Relaxed structures from a DFT study of these cases:
- (dimethylamino)dimethyl(3,3,3-trifluoropropyl)silane adsorbed on methylated amorphous SiO2 (a model of SiOCH), with 2.8 Si-CH3 and 1.4 OH per nm²
- the reaction O-H* + SiMe2(C2H4CF3)(NMe2) → O-SiMe2(C2H4CF3)* + HNMe2 (SiMe2(C2H4CF3)(NMe2) = (dimethylamino)dimethyl(3,3,3-trifluoropropyl)silane) on methylated amorphous SiO2 (a model of SiOCH), with 2.8 Si-CH3 and 1.4 OH per nm²

They can include metastable forms and reference structures, such as a clean host or a free molecule. Learned potentials proposed many of the starting structures, and made any amorphous part.

A slab (C11F3H36NO56Si30), relaxed in r2SCAN+rVV10 with the first 34 atoms held:
137
Lattice="12.0481 0 0 -0.1842 12.0409 0 0 0 32.5" pbc="T T F"
H 6.495 8.504 6
H 1.397 2.37 6.221
H 5.891 4.253 6.189
H 11.44 11.547 6.236
O 0.269 11.591 6.618
O 0.771 2.226 6.933
O 8.161 3.645 7.092
H 10.633 4.226 7.212
Si 6.606 3.958 7.436
Si 6.571 8.685 7.449
Si 0.771 0.764 7.654
O 7.192 10.182 7.744
H 2.94 4.14 7.884
Si 9.444 3.98 8.027
O 5.941 2.668 8.148
O 7.549 7.546 8.092
O 5.076 8.57 8.086
O 2.237 0.405 8.21
O 6.488 5.182 8.481
O 9.145 0.083 8.704
O 11.695 0.874 8.784
O 9.067 5.368 8.81
O 3.884 10.753 8.875
O 9.703 2.679 8.951
Si 7.654 6.183 8.968
Si 7.948 10.878 9.001
Si 3.326 0.06 9.347
Si 10.2 1.178 9.301
Si 4.285 9.267 9.312
O 8.806 9.659 9.647
O 2.968 8.441 9.835
O 6.863 11.426 10.101
O 5.329 9.28 10.562
O 2.308 11.819 10.685
Si 3.011 4.296 9.329
O 3.012 5.892 9.459
O 4.474 1.163 9.663
Si 5.365 2.517 9.668
O 4.378 3.744 9.989
O 1.797 3.599 10.15
O 7.307 6.464 10.516
Si 2.849 7.02 10.572
O 6.536 2.643 10.803
O 10.321 1.084 10.903
Si 9.192 9.492 11.221
O 1.405 6.785 11.278
O 11.725 3.246 11.546
O 10.656 10.055 11.52
O 4.136 7.025 11.575
Si 1.295 3.308 11.665
O 9.02 7.974 11.72
Si 7.081 11.475 11.715
Si 10.465 2.319 11.941
O 9.041 3.153 11.883
Si 7.68 7.09 11.949
Si 4.976 8.389 11.91
O 7.925 0.855 12.039
Si 7.573 2.419 12.033
Si 2.002 0.293 12.13
O 8.153 10.35 12.103
O 1.976 1.927 12.215
O 0.311 11.841 12.335
O 6.411 7.956 12.516
O 1.68 4.568 12.643
Si 1.151 6.114 12.738
O 5.85 11.294 12.75
Si 11.431 10.624 12.819
O 3.992 9.242 12.862
O 8.009 5.961 13.029
O 11.688 6.135 13.336
O 0.284 9.364 13.288
O 2.728 11.602 13.258
O 10.762 1.806 13.426
O 7.043 2.761 13.529
H 9.218 3.884 13.725
O 1.928 7.158 13.727
Si 3.36 10.267 13.941
O 10.455 11.254 13.966
Si 1.136 8.466 14.331
Si 5.952 11.266 14.416
Si 10.309 0.724 14.553
O 9.178 4.273 14.609
Si 8.505 5.761 14.569
O 8.722 0.977 14.747
H 7.037 9.13 14.681
H 8.259 10.395 14.716
Si 7.362 1.862 14.894
Si 11.299 6.475 14.92
O 2.285 9.466 14.866
O 6.18 0.747 14.95
O 9.71 6.801 14.959
C 7.255 10.137 15.042
O 4.514 10.723 14.952
H 1.455 2.177 15.443
H 6.239 5.428 15.431
O 0.064 7.846 15.374
H 2.804 1.036 15.516
C 7.099 6.034 15.72
H 6.8 7.084 15.676
H 11.421 4.158 15.752
O 11.033 1.048 15.926
C 2.329 1.876 16.026
H 3.046 2.702 16.005
H 0.892 5.041 16.006
C 11.85 5.12 16.034
H 7.224 10.128 16.133
H 11.72 0.612 16.526
C 7.278 2.759 16.492
H 1.741 11.011 16.538
H 6.35 3.323 16.594
H 8.122 3.424 16.65
H 7.358 5.806 16.754
H 0.222 10.243 16.997
H 11.566 5.339 17.066
H 4.809 0.794 17.164
H 7.291 1.998 17.276
C 1.026 10.898 17.35
H 3.881 11.327 17.646
N 0.671 0.158 17.738
Si 1.839 1.487 17.78
C 4.436 0.239 18.028
H 0.022 3.119 18.15
H 1.529 10.39 18.185
F 6.404 11.314 18.179
H 1.599 3.832 18.48
C 0.997 2.929 18.601
H 10.826 11.336 18.591
C 3.366 1.022 18.786
C 11.787 0.017 18.858
C 5.443 11.957 18.883
H 11.301 0.967 19.071
H 3.804 1.955 19.159
F 6.207 1.021 19.403
H 3.05 0.465 19.675
H 0.857 2.766 19.671
H 0.05 11.697 19.77
F 5.128 11.16 19.926
